Relaxed structures from a DFT study of a Ge vacancy near the interface of pseudomorphic Si0.75Ge0.25 on Si(001)

They can include metastable forms and reference structures, such as a clean host or a free molecule. Learned potentials proposed many of the starting structures, and made any amorphous part.

A periodic cell (Ge29Si210, charge -2), relaxed in r2SCAN:
239
Lattice="12.174 0 0 0 12.174 0 0 0 32.9198" pbc="T T T"
Si 7.928 0.605 0.705
Si 11.577 1.859 0.709
Si 3.054 3.04 0.73
Si 6.696 4.296 0.71
Ge 10.357 5.48 0.732
Si 1.845 6.69 0.729
Si 5.485 7.933 0.726
Ge 9.136 9.14 0.731
Ge 0.644 10.313 0.712
Si 4.283 11.572 0.734
Ge 0.033 0.034 2.11
Si 3.683 1.226 2.105
Ge 7.332 2.453 2.104
Si 10.991 3.64 2.127
Si 2.433 4.86 2.088
Si 6.13 6.121 2.083
Si 9.772 7.317 2.142
Si 1.255 8.487 2.135
Si 4.879 9.749 2.112
Si 8.494 10.987 2.109
Si 1.887 0.621 3.491
Si 5.497 1.81 3.492
Si 9.186 3.04 3.502
Si 0.628 4.283 3.486
Ge 4.279 5.506 3.474
Si 7.938 6.727 3.473
Si 11.603 7.902 3.503
Si 3.069 9.142 3.499
Si 6.696 10.366 3.49
Ge 10.328 11.577 3.523
Si 7.33 8.54 4.833
Si 6.126 0.019 4.875
Si 9.751 1.257 4.923
Ge 1.241 2.446 4.9
Ge 4.909 3.638 4.919
Ge 8.566 4.89 4.885
Si 0.037 6.087 4.888
Si 3.655 7.329 4.886
Si 10.999 9.72 4.859
Si 2.494 10.987 4.851
Ge 0.646 10.379 6.25
Si 4.294 11.629 6.227
Si 7.927 0.662 6.27
Si 11.564 1.843 6.305
Si 3.064 3.061 6.319
Si 6.753 4.263 6.312
Si 10.416 5.477 6.287
Si 1.86 6.691 6.261
Ge 5.53 7.891 6.262
Ge 9.167 9.117 6.256
Si 9.752 7.268 7.649
Si 1.239 8.512 7.612
Ge 4.919 9.808 7.635
Si 0.033 0.04 7.672
Si 3.697 1.235 7.653
Si 7.366 2.46 7.684
Si 10.999 3.668 7.684
Si 2.466 4.886 7.667
Si 6.151 6.058 7.694
Ge 8.597 11.025 7.689
Si 1.866 0.64 9.011
Si 5.522 1.868 9.015
Si 4.311 5.45 9.029
Ge 11.579 7.931 9.022
Ge 3.039 9.154 9.027
Si 6.749 10.381 9.043
Si 9.19 3.061 9.084
Si 0.651 4.281 9.051
Si 7.99 6.635 9.064
Si 10.437 11.655 9.119
Ge 6.18 0.059 10.428
Si 1.284 2.442 10.392
Si 4.934 3.655 10.427
Si 0.014 6.097 10.417
Ge 3.677 7.273 10.435
Ge 7.341 8.515 10.403
Si 10.979 9.778 10.431
Si 2.41 10.997 10.397
Si 9.878 1.32 10.522
Si 8.647 4.865 10.502
Si 8.031 0.683 11.835
Si 3.076 3.079 11.761
Si 6.769 4.268 11.793
Si 1.815 6.654 11.791
Si 5.515 7.871 11.81
Si 9.157 9.171 11.798
Si 0.63 10.346 11.787
Ge 4.257 11.601 11.785
Ge 11.717 2.037 12.006
Ge 10.535 5.372 11.998
Si 2.128 4.749 13.13
Si 9.687 7.32 13.124
Si 1.212 8.501 13.126
Si 3.663 1.272 13.163
Si 7.54 2.536 13.197
Si 6.016 6.029 13.175
Ge 4.88 9.71 13.19
Si 8.56 10.988 13.169
Si 0.059 12.159 13.156
Si 11.88 3.942 13.86
Si 1.855 0.585 14.538
Ge 5.578 1.872 14.51
Si 9.454 3.199 14.547
Si 4.072 5.404 14.457
Si 7.869 6.679 14.516
Ge 11.515 7.929 14.528
Si 2.999 9.088 14.54
Si 6.738 10.362 14.547
Si 10.389 11.583 14.524
Ge 1.016 2.522 15.686
Ge 12.059 5.846 15.688
Ge 9.715 1.246 15.91
Si 4.801 3.675 15.883
Si 8.495 4.869 15.903
Si 3.589 7.239 15.863
Si 7.284 8.505 15.886
Si 10.929 9.775 15.912
Si 2.423 10.928 15.888
Si 6.078 12.159 15.909
Si 2.924 3.041 17.154
Si 6.642 4.267 17.232
Si 1.726 6.598 17.156
Si 5.429 7.889 17.221
Si 4.234 11.548 17.248
Si 7.868 0.596 17.282
Si 11.566 1.8 17.297
Si 10.294 5.482 17.276
Si 9.104 9.124 17.261
Si 0.589 10.344 17.262
Si 3.582 1.23 18.557
Si 7.255 2.441 18.61
Si 10.917 3.641 18.618
Si 2.386 4.843 18.578
Si 6.055 6.085 18.609
Si 9.711 7.303 18.633
Si 1.172 8.457 18.554
Si 4.836 9.714 18.603
Si 8.489 10.943 18.631
Si 12.154 12.154 18.647
Si 5.416 1.825 19.947
Si 2.995 9.093 19.941
Si 1.808 0.597 19.983
Si 9.092 3.035 19.977
Si 0.575 4.25 19.972
Si 4.216 5.465 19.952
Si 7.878 6.695 19.982
Si 11.544 7.905 19.978
Si 6.658 10.326 19.98
Si 10.32 11.546 19.992
Si 9.706 1.209 21.342
Si 1.192 2.428 21.34
Si 4.833 3.647 21.328
Si 8.491 4.864 21.341
Si 12.152 6.077 21.341
Si 3.62 7.289 21.328
Si 2.412 10.929 21.324
Si 6.044 12.171 21.32
Si 7.273 8.512 21.354
Si 10.935 9.725 21.351
Si 7.876 0.598 22.695
Si 11.539 1.819 22.702
Si 3.017 3.039 22.704
Si 6.664 4.252 22.698
Si 10.324 5.471 22.703
Si 1.803 6.689 22.706
Si 5.445 7.901 22.704
Si 9.107 9.117 22.712
Si 0.59 10.342 22.706
Si 4.234 11.547 22.695
Si 3.631 1.207 24.061
Si 7.281 2.426 24.064
Si 10.938 3.647 24.069
Si 2.417 4.865 24.072
Si 6.064 6.078 24.068
Si 9.722 7.294 24.075
Si 1.202 8.518 24.072
Si 4.851 9.731 24.069
Si 8.5 10.952 24.067
Si 12.157 12.171 24.069
Si 1.81 0.608 25.434
Si 5.459 1.816 25.429
Si 9.111 3.035 25.431
Si 0.592 4.259 25.436
Si 4.244 5.472 25.437
Si 7.896 6.685 25.434
Si 11.55 7.909 25.437
Si 3.028 9.129 25.436
Si 6.679 10.339 25.434
Si 10.33 11.563 25.433
Si 9.73 1.216 26.802
Si 1.21 2.436 26.802
Si 4.859 3.645 26.797
Si 8.509 4.861 26.8
Si 12.165 6.086 26.804
Si 3.644 7.303 26.799
Si 7.298 8.515 26.799
Si 10.947 9.739 26.8
Si 2.426 10.958 26.8
Si 6.076 12.169 26.799
Si 7.903 0.606 28.165
Si 11.56 1.828 28.168
Si 3.039 3.044 28.168
Si 6.685 4.253 28.166
Si 10.338 5.472 28.165
Si 1.822 6.697 28.166
Si 5.473 7.908 28.161
Si 9.124 9.13 28.166
Si 0.604 10.349 28.165
Si 4.253 11.566 28.168
Si 0.006 0.004 29.531
Si 3.654 1.222 29.537
Si 7.3 2.431 29.535
Si 10.958 3.654 29.54
Si 2.439 4.875 29.532
Si 6.081 6.084 29.529
Si 9.736 7.301 29.528
Si 1.223 8.527 29.531
Si 4.874 9.736 29.525
Si 8.522 10.959 29.533
Si 1.832 0.612 30.902
Si 5.478 1.83 30.91
Si 9.128 3.041 30.899
Si 0.62 4.267 30.899
Si 4.261 5.483 30.906
Si 7.907 6.698 30.89
Si 11.568 7.909 30.886
Si 3.058 9.129 30.897
Si 6.695 10.351 30.895
Si 10.356 11.574 30.893
Si 10.966 9.739 32.235
Si 6.097 0.001 32.271
Si 9.753 1.222 32.271
Si 1.232 2.443 32.268
Si 4.87 3.661 32.278
Si 8.507 4.871 32.25
Si 0.031 6.102 32.26
Si 3.662 7.31 32.28
Si 7.287 8.519 32.255
Si 2.484 10.966 32.255

A periodic cell (Ge29Si210, charge -2), relaxed in r2SCAN:
239
Lattice="12.174 0 0 0 12.174 0 0 0 32.9198" pbc="T T T"
Si 7.901 0.593 0.708
Si 11.551 1.847 0.71
Si 3.024 3.022 0.731
Si 6.666 4.278 0.708
Ge 10.331 5.468 0.73
Si 1.818 6.677 0.725
Si 5.458 7.918 0.724
Ge 9.109 9.13 0.732
Ge 0.616 10.304 0.709
Si 4.256 11.556 0.734
Ge 12.168 0.018 2.111
Si 3.637 1.202 2.108
Ge 7.287 2.434 2.11
Si 10.95 3.624 2.127
Si 2.39 4.841 2.083
Si 6.085 6.097 2.079
Si 9.733 7.3 2.139
Si 1.213 8.471 2.127
Si 4.84 9.727 2.111
Si 8.455 10.971 2.112
Si 1.841 0.592 3.504
Si 5.443 1.788 3.495
Si 9.142 3.021 3.503
Si 0.584 4.264 3.484
Ge 4.227 5.485 3.471
Si 7.891 6.698 3.46
Si 11.563 7.883 3.499
Si 3.02 9.121 3.494
Si 6.65 10.344 3.491
Ge 10.288 11.56 3.525
Si 7.273 8.502 4.818
Si 9.693 1.235 4.925
Ge 1.183 2.423 4.9
Ge 4.837 3.614 4.919
Ge 8.507 4.868 4.884
Si 12.153 6.064 4.885
Si 3.581 7.304 4.878
Si 10.953 9.696 4.857
Si 2.435 10.948 4.866
Si 6.056 12.165 4.877
Ge 5.454 7.871 6.234
Ge 9.114 9.069 6.229
Si 4.223 11.604 6.247
Si 7.857 0.632 6.259
Si 11.508 1.815 6.304
Si 2.992 3.038 6.332
Si 6.681 4.241 6.299
Si 10.359 5.449 6.285
Si 1.789 6.66 6.271
Ge 0.591 10.328 6.275
Si 9.697 7.238 7.648
Ge 4.85 9.766 7.637
Ge 8.517 10.963 7.642
Si 12.152 0.009 7.668
Si 3.603 1.213 7.674
Si 7.277 2.432 7.665
Si 10.924 3.635 7.683
Si 2.372 4.856 7.688
Si 6.048 6.043 7.66
Si 1.155 8.447 7.659
Si 5.435 1.849 9.017
Si 9.098 3.016 9.049
Si 4.224 5.429 9.023
Si 7.88 6.642 8.998
Ge 2.972 9.115 9.041
Si 6.684 10.35 9.029
Si 10.358 11.567 9.043
Si 1.77 0.636 9.058
Si 0.557 4.23 9.089
Ge 11.501 7.829 9.105
Ge 6.111 0.029 10.406
Si 9.774 1.2 10.404
Si 4.804 3.633 10.428
Si 8.464 4.857 10.389
Ge 7.287 8.496 10.401
Si 10.934 9.749 10.427
Si 2.357 10.974 10.397
Si 1.108 2.412 10.483
Si 12.052 5.955 10.548
Ge 3.597 7.231 10.459
Si 7.965 0.66 11.784
Si 2.962 3.041 11.791
Si 6.66 4.24 11.752
Si 1.728 6.614 11.841
Si 5.462 7.854 11.814
Si 9.118 9.17 11.794
Si 0.593 10.334 11.79
Ge 4.211 11.583 11.775
Ge 11.406 1.976 11.998
Ge 10.188 5.26 12.018
Si 7.63 2.576 13.108
Si 9.648 7.323 13.123
Si 1.207 8.505 13.137
Si 0.026 12.168 13.127
Si 3.688 1.272 13.161
Si 2.214 4.773 13.218
Si 6.034 6.032 13.171
Ge 4.878 9.715 13.188
Si 8.557 11.005 13.154
Si 9.917 3.438 13.982
Si 1.862 0.596 14.503
Ge 5.66 1.902 14.46
Si 0.251 4.126 14.53
Si 4.151 5.434 14.511
Si 7.873 6.713 14.535
Ge 11.513 7.927 14.514
Si 3.009 9.102 14.546
Si 6.75 10.382 14.535
Si 10.399 11.59 14.52
Ge 9.837 1.437 15.693
Si 8.705 4.843 15.707
Si 6.149 0.032 15.884
Ge 1.24 2.438 15.908
Si 4.93 3.688 15.884
Ge 0.022 6.054 15.925
Si 3.66 7.288 15.89
Si 7.316 8.546 15.891
Si 10.957 9.783 15.906
Si 2.456 10.961 15.883
Si 6.837 4.282 17.135
Si 8.006 0.69 17.166
Si 5.496 7.926 17.24
Si 4.3 11.582 17.229
Si 11.583 1.811 17.295
Si 3.12 3.061 17.254
Si 10.325 5.505 17.283
Si 1.872 6.705 17.286
Si 9.146 9.15 17.261
Si 0.627 10.366 17.257
Si 0.021 0 18.645
Si 3.687 1.224 18.61
Si 7.348 2.466 18.566
Si 10.974 3.665 18.618
Si 2.48 4.87 18.627
Si 6.162 6.08 18.555
Si 9.752 7.331 18.639
Si 1.243 8.54 18.622
Si 4.892 9.756 18.605
Si 8.557 11.018 18.572
Si 6.731 10.382 19.948
Si 1.858 0.618 19.982
Si 5.524 1.844 19.951
Si 9.15 3.055 19.975
Si 0.633 4.271 19.976
Si 4.327 5.484 19.95
Si 7.928 6.717 19.984
Si 11.589 7.929 19.986
Si 3.07 9.152 19.98
Si 10.363 11.568 19.988
Si 6.114 0.018 21.329
Si 9.754 1.228 21.343
Si 1.239 2.445 21.341
Si 4.904 3.66 21.33
Si 8.539 4.881 21.34
Si 0.026 6.096 21.341
Si 3.692 7.31 21.321
Si 7.321 8.551 21.331
Si 10.972 9.747 21.353
Si 2.461 10.971 21.351
Si 7.931 0.615 22.708
Si 11.583 1.834 22.704
Si 3.069 3.056 22.696
Si 6.717 4.269 22.707
Si 10.368 5.486 22.703
Si 1.859 6.705 22.694
Si 5.499 7.933 22.7
Si 9.144 9.136 22.71
Si 0.627 10.361 22.709
Si 4.289 11.581 22.703
Si 0.012 0.009 24.074
Si 3.668 1.23 24.067
Si 7.318 2.439 24.073
Si 10.97 3.658 24.07
Si 2.453 4.878 24.065
Si 6.102 6.099 24.065
Si 9.751 7.306 24.071
Si 1.236 8.527 24.065
Si 4.884 9.751 24.07
Si 8.534 10.962 24.075
Si 1.839 0.62 25.434
Si 5.49 1.832 25.436
Si 9.143 3.046 25.437
Si 0.623 4.269 25.431
Si 4.275 5.487 25.431
Si 7.925 6.697 25.437
Si 11.579 7.917 25.431
Si 3.055 9.141 25.433
Si 6.707 10.351 25.439
Si 10.359 11.571 25.44
Si 6.089 0.002 26.802
Si 9.745 1.22 26.807
Si 1.224 2.443 26.801
Si 4.876 3.657 26.798
Si 8.524 4.867 26.803
Si 0.005 6.09 26.801
Si 3.657 7.31 26.796
Si 7.312 8.521 26.802
Si 10.964 9.74 26.8
Si 2.44 10.964 26.799
Si 7.912 0.609 28.168
Si 11.572 1.831 28.169
Si 3.05 3.049 28.166
Si 6.696 4.258 28.169
Si 10.349 5.475 28.165
Si 1.831 6.7 28.163
Si 5.482 7.91 28.162
Si 9.135 9.132 28.167
Si 0.614 10.351 28.164
Si 4.262 11.568 28.168
Si 0.002 0.001 29.531
Si 3.649 1.22 29.535
Si 7.295 2.429 29.537
Si 10.953 3.652 29.54
Si 2.434 4.873 29.53
Si 6.076 6.082 29.531
Si 9.732 7.298 29.528
Si 1.218 8.524 29.53
Si 4.869 9.734 29.525
Si 8.518 10.957 29.534
Si 1.824 0.607 30.901
Si 5.469 1.822 30.91
Si 9.119 3.036 30.9
Si 0.612 4.262 30.898
Si 4.251 5.476 30.907
Si 7.898 6.693 30.891
Si 11.559 7.906 30.885
Si 3.049 9.123 30.896
Si 6.686 10.345 30.896
Si 10.346 11.571 30.893
Si 10.943 9.731 32.234
Si 9.73 1.213 32.273
Si 1.209 2.432 32.267
Si 4.845 3.645 32.278
Si 8.483 4.86 32.252
Si 0.009 6.092 32.258
Si 3.64 7.299 32.278
Si 7.266 8.509 32.255
Si 2.462 10.955 32.253
Si 6.075 12.164 32.273

A periodic cell (Ge29Si210, charge -1, net moment 1 μB), relaxed in r2SCAN:
239
Lattice="12.174 0 0 0 12.174 0 0 0 32.9198" pbc="T T T"
Si 7.923 0.602 0.7
Si 11.572 1.856 0.705
Si 3.048 3.035 0.726
Si 6.69 4.292 0.706
Ge 10.351 5.477 0.728
Si 1.838 6.687 0.723
Si 5.478 7.929 0.72
Ge 9.13 9.137 0.725
Ge 0.637 10.312 0.704
Si 4.278 11.569 0.728
Ge 0.026 0.03 2.104
Si 3.674 1.22 2.1
Ge 7.323 2.447 2.099
Si 10.982 3.637 2.122
Si 2.423 4.856 2.081
Si 6.121 6.117 2.077
Si 9.763 7.313 2.136
Si 1.243 8.485 2.125
Si 4.871 9.744 2.104
Si 8.487 10.982 2.102
Si 1.878 0.614 3.487
Si 5.487 1.801 3.484
Si 9.176 3.034 3.495
Si 0.619 4.279 3.479
Ge 4.268 5.502 3.464
Si 7.927 6.722 3.465
Si 11.594 7.898 3.494
Si 3.056 9.14 3.486
Si 6.688 10.359 3.48
Ge 10.321 11.574 3.515
Si 7.319 8.534 4.824
Si 10.99 9.716 4.849
Si 2.483 10.978 4.848
Si 6.112 0.007 4.864
Si 9.739 1.25 4.915
Ge 1.229 2.439 4.891
Ge 4.894 3.631 4.904
Ge 8.551 4.885 4.875
Si 0.026 6.083 4.878
Si 3.636 7.328 4.868
Si 1.847 6.686 6.249
Ge 5.505 7.895 6.239
Ge 9.158 9.113 6.243
Ge 0.634 10.368 6.246
Si 4.284 11.618 6.223
Si 7.911 0.65 6.256
Si 11.553 1.832 6.294
Si 3.053 3.052 6.308
Si 6.734 4.257 6.295
Si 10.403 5.471 6.272
Si 3.686 1.226 7.642
Si 9.74 7.261 7.634
Si 1.227 8.499 7.609
Ge 4.906 9.798 7.636
Si 0.023 0.031 7.664
Si 7.34 2.448 7.661
Si 10.983 3.66 7.666
Si 2.454 4.88 7.65
Si 6.109 6.059 7.658
Ge 8.585 11.016 7.678
Si 1.86 0.627 8.998
Si 5.504 1.863 9.01
Si 9.167 3.037 9.048
Si 0.645 4.256 9.027
Si 4.29 5.444 9.019
Si 7.939 6.659 9.007
Ge 11.562 7.918 9.024
Ge 3.025 9.142 9.029
Si 6.74 10.379 9.039
Si 10.425 11.646 9.105
Ge 6.176 0.06 10.423
Si 1.266 2.423 10.377
Si 4.904 3.649 10.421
Si 8.538 4.856 10.399
Si 0.018 6.06 10.406
Ge 3.656 7.256 10.437
Ge 7.325 8.509 10.4
Si 10.973 9.772 10.429
Si 2.405 10.993 10.392
Si 9.874 1.316 10.504
Si 8.037 0.679 11.825
Si 3.051 3.062 11.756
Si 6.737 4.258 11.782
Ge 10.378 5.427 11.829
Si 1.789 6.646 11.811
Si 5.498 7.867 11.808
Si 9.152 9.155 11.792
Si 0.622 10.361 11.784
Ge 4.256 11.597 11.778
Ge 11.69 2.103 11.99
Si 0.046 0.022 13.133
Si 9.672 7.301 13.147
Si 1.21 8.513 13.126
Si 3.679 1.273 13.157
Si 7.565 2.545 13.182
Si 2.171 4.751 13.155
Si 6.016 6.03 13.168
Ge 4.882 9.712 13.188
Si 8.563 10.982 13.166
Si 12.163 3.941 14.174
Si 1.864 0.569 14.513
Ge 5.599 1.879 14.506
Si 9.486 3.253 14.532
Si 4.099 5.415 14.482
Si 7.854 6.68 14.532
Ge 11.523 7.915 14.521
Si 3.002 9.091 14.539
Si 6.741 10.366 14.545
Si 10.398 11.585 14.511
Ge 1.097 2.435 15.797
Ge 12.096 5.893 15.771
Ge 9.734 1.264 15.883
Si 4.833 3.679 15.89
Si 8.502 4.879 15.914
Si 3.605 7.255 15.874
Si 7.289 8.517 15.892
Si 10.936 9.771 15.908
Si 2.429 10.929 15.891
Si 6.092 12.168 15.905
Si 2.984 3.056 17.202
Si 1.768 6.623 17.201
Si 5.443 7.9 17.233
Si 4.247 11.556 17.246
Si 7.885 0.614 17.274
Si 11.55 1.796 17.321
Si 6.659 4.273 17.251
Si 10.296 5.487 17.297
Si 9.113 9.132 17.262
Si 0.595 10.344 17.262
Si 3.604 1.222 18.579
Si 7.27 2.444 18.619
Si 10.924 3.648 18.637
Si 2.407 4.855 18.61
Si 6.066 6.094 18.619
Si 9.723 7.318 18.643
Si 1.185 8.476 18.579
Si 4.847 9.726 18.609
Si 8.502 10.956 18.626
Si 12.163 12.148 18.655
Si 1.816 0.601 19.991
Si 5.434 1.828 19.962
Si 9.1 3.039 19.992
Si 0.586 4.255 19.987
Si 4.236 5.474 19.974
Si 7.89 6.702 19.99
Si 11.554 7.912 19.991
Si 3.011 9.106 19.956
Si 6.672 10.339 19.98
Si 10.325 11.551 20
Si 6.057 -0.001 21.331
Si 1.201 2.43 21.349
Si 4.846 3.65 21.341
Si 3.63 7.299 21.34
Si 2.421 10.937 21.337
Si 9.715 1.212 21.352
Si 8.5 4.87 21.35
Si 12.161 6.083 21.351
Si 7.283 8.522 21.355
Si 10.943 9.732 21.36
Si 7.886 0.602 22.705
Si 11.547 1.822 22.711
Si 3.026 3.042 22.711
Si 6.675 4.256 22.708
Si 10.332 5.475 22.711
Si 1.811 6.694 22.714
Si 5.457 7.909 22.71
Si 9.114 9.124 22.718
Si 0.597 10.347 22.714
Si 4.243 11.553 22.704
Si 12.162 0 24.077
Si 3.638 1.211 24.068
Si 7.289 2.43 24.072
Si 10.944 3.65 24.076
Si 2.423 4.868 24.077
Si 6.071 6.083 24.073
Si 9.727 7.299 24.079
Si 1.206 8.521 24.078
Si 4.857 9.736 24.076
Si 8.505 10.955 24.075
Si 1.815 0.61 25.439
Si 5.465 1.82 25.435
Si 9.117 3.038 25.437
Si 0.597 4.261 25.44
Si 4.25 5.476 25.44
Si 7.901 6.689 25.439
Si 11.554 7.912 25.442
Si 3.033 9.131 25.44
Si 6.684 10.342 25.441
Si 10.335 11.565 25.439
Si 9.732 1.218 26.806
Si 1.212 2.438 26.805
Si 4.862 3.648 26.8
Si 8.512 4.863 26.803
Si 12.167 6.087 26.807
Si 3.646 7.304 26.801
Si 7.3 8.517 26.803
Si 10.949 9.74 26.804
Si 2.429 10.96 26.803
Si 6.078 12.171 26.803
Si 7.905 0.607 28.167
Si 11.562 1.829 28.17
Si 3.041 3.045 28.168
Si 6.687 4.255 28.168
Si 10.34 5.473 28.167
Si 1.823 6.698 28.167
Si 5.474 7.909 28.163
Si 9.126 9.13 28.169
Si 0.605 10.35 28.166
Si 4.254 11.567 28.17
Si 0.005 0.003 29.531
Si 3.653 1.223 29.537
Si 7.299 2.431 29.535
Si 10.956 3.654 29.54
Si 2.437 4.874 29.531
Si 6.079 6.083 29.529
Si 9.734 7.301 29.528
Si 1.221 8.526 29.531
Si 4.872 9.736 29.525
Si 8.521 10.959 29.533
Si 1.83 0.611 30.9
Si 5.477 1.829 30.909
Si 9.126 3.04 30.898
Si 0.618 4.266 30.898
Si 4.258 5.481 30.905
Si 7.904 6.696 30.889
Si 11.566 7.908 30.884
Si 3.055 9.127 30.895
Si 6.693 10.35 30.894
Si 10.353 11.573 30.891
Si 8.502 4.868 32.248
Si 10.96 9.737 32.23
Si 6.093 -0.001 32.268
Si 9.749 1.22 32.268
Si 1.228 2.441 32.265
Si 4.865 3.658 32.276
Si 0.026 6.1 32.257
Si 3.657 7.308 32.276
Si 7.282 8.517 32.252
Si 2.479 10.963 32.251

A periodic cell (Ge29Si210, charge -1, net moment 1 μB), relaxed in r2SCAN:
239
Lattice="12.174 0 0 0 12.174 0 0 0 32.9198" pbc="T T T"
Si 7.919 0.608 0.705
Si 11.569 1.861 0.707
Si 3.044 3.039 0.731
Si 6.687 4.3 0.713
Ge 10.348 5.484 0.731
Si 1.835 6.692 0.728
Si 5.475 7.935 0.727
Ge 9.126 9.144 0.729
Ge 0.633 10.316 0.706
Si 4.274 11.573 0.734
Ge 0.021 0.035 2.106
Si 3.669 1.223 2.107
Ge 7.319 2.454 2.106
Si 10.978 3.643 2.124
Si 2.419 4.86 2.086
Si 6.119 6.126 2.087
Si 9.759 7.321 2.14
Si 1.238 8.491 2.13
Si 4.866 9.75 2.113
Si 8.482 10.99 2.108
Si 1.87 0.619 3.494
Si 5.481 1.81 3.493
Si 9.174 3.044 3.501
Si 0.613 4.286 3.484
Ge 4.262 5.508 3.471
Si 7.927 6.735 3.476
Si 11.588 7.908 3.502
Si 3.047 9.148 3.494
Si 6.683 10.369 3.49
Ge 10.318 11.581 3.52
Si 7.322 8.55 4.838
Si 6.107 0.019 4.876
Si 9.738 1.26 4.919
Ge 1.221 2.447 4.896
Ge 4.888 3.639 4.916
Ge 8.55 4.894 4.883
Si 0.015 6.09 4.883
Si 3.625 7.334 4.873
Si 10.985 9.727 4.861
Si 2.469 10.984 4.86
Ge 5.5 7.9 6.236
Si 4.271 11.631 6.228
Si 7.914 0.663 6.263
Si 11.547 1.847 6.305
Si 3.039 3.065 6.317
Si 6.733 4.266 6.303
Si 10.396 5.482 6.287
Si 1.832 6.696 6.256
Ge 9.161 9.13 6.268
Ge 0.622 10.375 6.27
Si 1.204 8.497 7.631
Ge 4.899 9.806 7.626
Si 0.014 0.051 7.683
Si 3.674 1.241 7.65
Si 7.352 2.458 7.67
Si 10.977 3.67 7.682
Si 2.428 4.892 7.66
Si 6.104 6.07 7.659
Si 9.734 7.271 7.654
Ge 8.59 11.045 7.703
Si 1.85 0.643 9.022
Si 5.509 1.866 8.996
Si 4.275 5.457 9.004
Si 7.928 6.661 9.018
Ge 3.019 9.15 9.02
Si 6.73 10.384 9.03
Si 9.164 3.072 9.078
Si 0.62 4.285 9.058
Ge 11.552 7.897 9.068
Si 10.432 11.687 9.153
Ge 6.167 0.059 10.407
Si 1.276 2.461 10.401
Si 4.911 3.66 10.382
Si 8.551 4.893 10.433
Ge 3.646 7.267 10.427
Ge 7.315 8.522 10.391
Si 10.962 9.783 10.437
Si 2.402 10.995 10.392
Si 12.111 6.03 10.491
Si 9.866 1.377 10.571
Si 3.098 3.057 11.736
Si 8.004 0.682 11.829
Si 6.715 4.273 11.753
Si 1.781 6.652 11.792
Si 5.491 7.874 11.798
Si 9.136 9.168 11.79
Si 0.623 10.355 11.78
Ge 4.255 11.591 11.772
Ge 10.343 5.274 12.008
Ge 11.758 2.088 12.082
Si 2.338 4.794 13.12
Si 9.662 7.302 13.101
Si 1.217 8.511 13.125
Si 3.643 1.25 13.151
Si 7.405 2.518 13.157
Si 6.048 6.049 13.156
Ge 4.88 9.711 13.184
Si 8.546 10.987 13.16
Si 0.05 12.159 13.175
Si 0.333 3.928 14.12
Si 9.285 3.231 14.407
Si 1.873 0.525 14.533
Ge 5.522 1.849 14.514
Si 4.183 5.434 14.497
Si 7.869 6.708 14.518
Ge 11.509 7.907 14.482
Si 3.011 9.079 14.537
Si 6.734 10.365 14.543
Si 10.377 11.568 14.514
Ge 12.098 5.869 15.7
Ge 9.725 1.298 15.821
Ge 1.17 2.406 15.816
Si 4.844 3.67 15.9
Si 8.481 4.874 15.869
Si 3.62 7.252 15.876
Si 7.285 8.521 15.891
Si 10.934 9.75 15.901
Si 2.447 10.899 15.905
Si 6.088 12.16 15.908
Si 3.02 3.042 17.231
Si 6.671 4.266 17.247
Si 10.302 5.444 17.236
Si 1.769 6.596 17.169
Si 5.449 7.898 17.24
Si 7.9 0.616 17.251
Si 11.547 1.806 17.273
Si 9.113 9.121 17.256
Si 0.594 10.329 17.253
Si 4.258 11.54 17.259
Si 3.625 1.207 18.595
Si 7.282 2.436 18.61
Si 10.931 3.637 18.616
Si 2.408 4.847 18.607
Si 6.068 6.084 18.615
Si 9.733 7.286 18.602
Si 1.182 8.454 18.558
Si 4.854 9.715 18.619
Si 8.508 10.955 18.612
Si 12.158 12.153 18.623
Si 3.008 9.09 19.946
Si 1.81 0.596 19.976
Si 5.453 1.819 19.966
Si 9.11 3.031 19.982
Si 0.584 4.247 19.977
Si 4.238 5.469 19.97
Si 7.903 6.686 19.971
Si 11.552 7.893 19.97
Si 6.683 10.334 19.977
Si 10.331 11.549 19.983
Si 9.721 1.204 21.344
Si 1.201 2.423 21.341
Si 4.85 3.643 21.336
Si 8.506 4.861 21.342
Si 12.161 6.074 21.343
Si 3.632 7.291 21.338
Si 7.298 8.51 21.341
Si 10.945 9.721 21.339
Si 2.414 10.928 21.321
Si 6.067 12.165 21.333
Si 7.894 0.597 22.703
Si 11.549 1.817 22.706
Si 3.027 3.035 22.704
Si 6.679 4.252 22.702
Si 10.334 5.469 22.707
Si 1.811 6.687 22.708
Si 5.465 7.903 22.698
Si 9.121 9.118 22.708
Si 0.595 10.337 22.703
Si 4.241 11.546 22.692
Si 3.637 1.204 24.061
Si 7.291 2.426 24.068
Si 10.945 3.645 24.072
Si 2.424 4.862 24.072
Si 6.075 6.08 24.068
Si 9.73 7.295 24.074
Si 1.207 8.516 24.072
Si 4.86 9.73 24.065
Si 8.511 10.948 24.07
Si 12.163 12.166 24.07
Si 1.815 0.605 25.434
Si 5.465 1.816 25.428
Si 9.118 3.036 25.435
Si 0.598 4.257 25.438
Si 4.251 5.473 25.434
Si 7.903 6.688 25.435
Si 11.556 7.908 25.439
Si 3.035 9.127 25.433
Si 6.685 10.34 25.434
Si 10.338 11.561 25.437
Si 9.733 1.215 26.805
Si 1.212 2.433 26.802
Si 4.862 3.645 26.796
Si 8.512 4.862 26.801
Si 12.167 6.084 26.805
Si 3.646 7.302 26.797
Si 7.3 8.516 26.799
Si 10.95 9.737 26.803
Si 2.43 10.956 26.799
Si 6.079 12.169 26.799
Si 7.904 0.607 28.166
Si 11.562 1.829 28.169
Si 3.041 3.044 28.166
Si 6.686 4.254 28.166
Si 10.339 5.473 28.166
Si 1.823 6.698 28.166
Si 5.473 7.909 28.161
Si 9.124 9.131 28.167
Si 0.607 10.349 28.165
Si 4.255 11.566 28.168
Si 0.004 0.003 29.53
Si 3.652 1.223 29.536
Si 7.297 2.432 29.535
Si 10.955 3.654 29.54
Si 2.437 4.874 29.531
Si 6.077 6.083 29.529
Si 9.732 7.301 29.528
Si 1.221 8.526 29.532
Si 4.871 9.736 29.525
Si 8.519 10.96 29.533
Si 1.829 0.613 30.901
Si 5.475 1.832 30.911
Si 9.124 3.043 30.899
Si 0.616 4.268 30.899
Si 4.256 5.483 30.907
Si 7.901 6.699 30.891
Si 11.564 7.911 30.885
Si 3.054 9.129 30.897
Si 6.691 10.353 30.895
Si 10.351 11.576 30.892
Si 10.957 9.74 32.232
Si 6.09 0.002 32.271
Si 9.746 1.224 32.27
Si 1.226 2.443 32.267
Si 4.863 3.661 32.281
Si 8.499 4.872 32.251
Si 0.024 6.103 32.259
Si 3.654 7.311 32.281
Si 7.278 8.521 32.255
Si 2.477 10.966 32.253
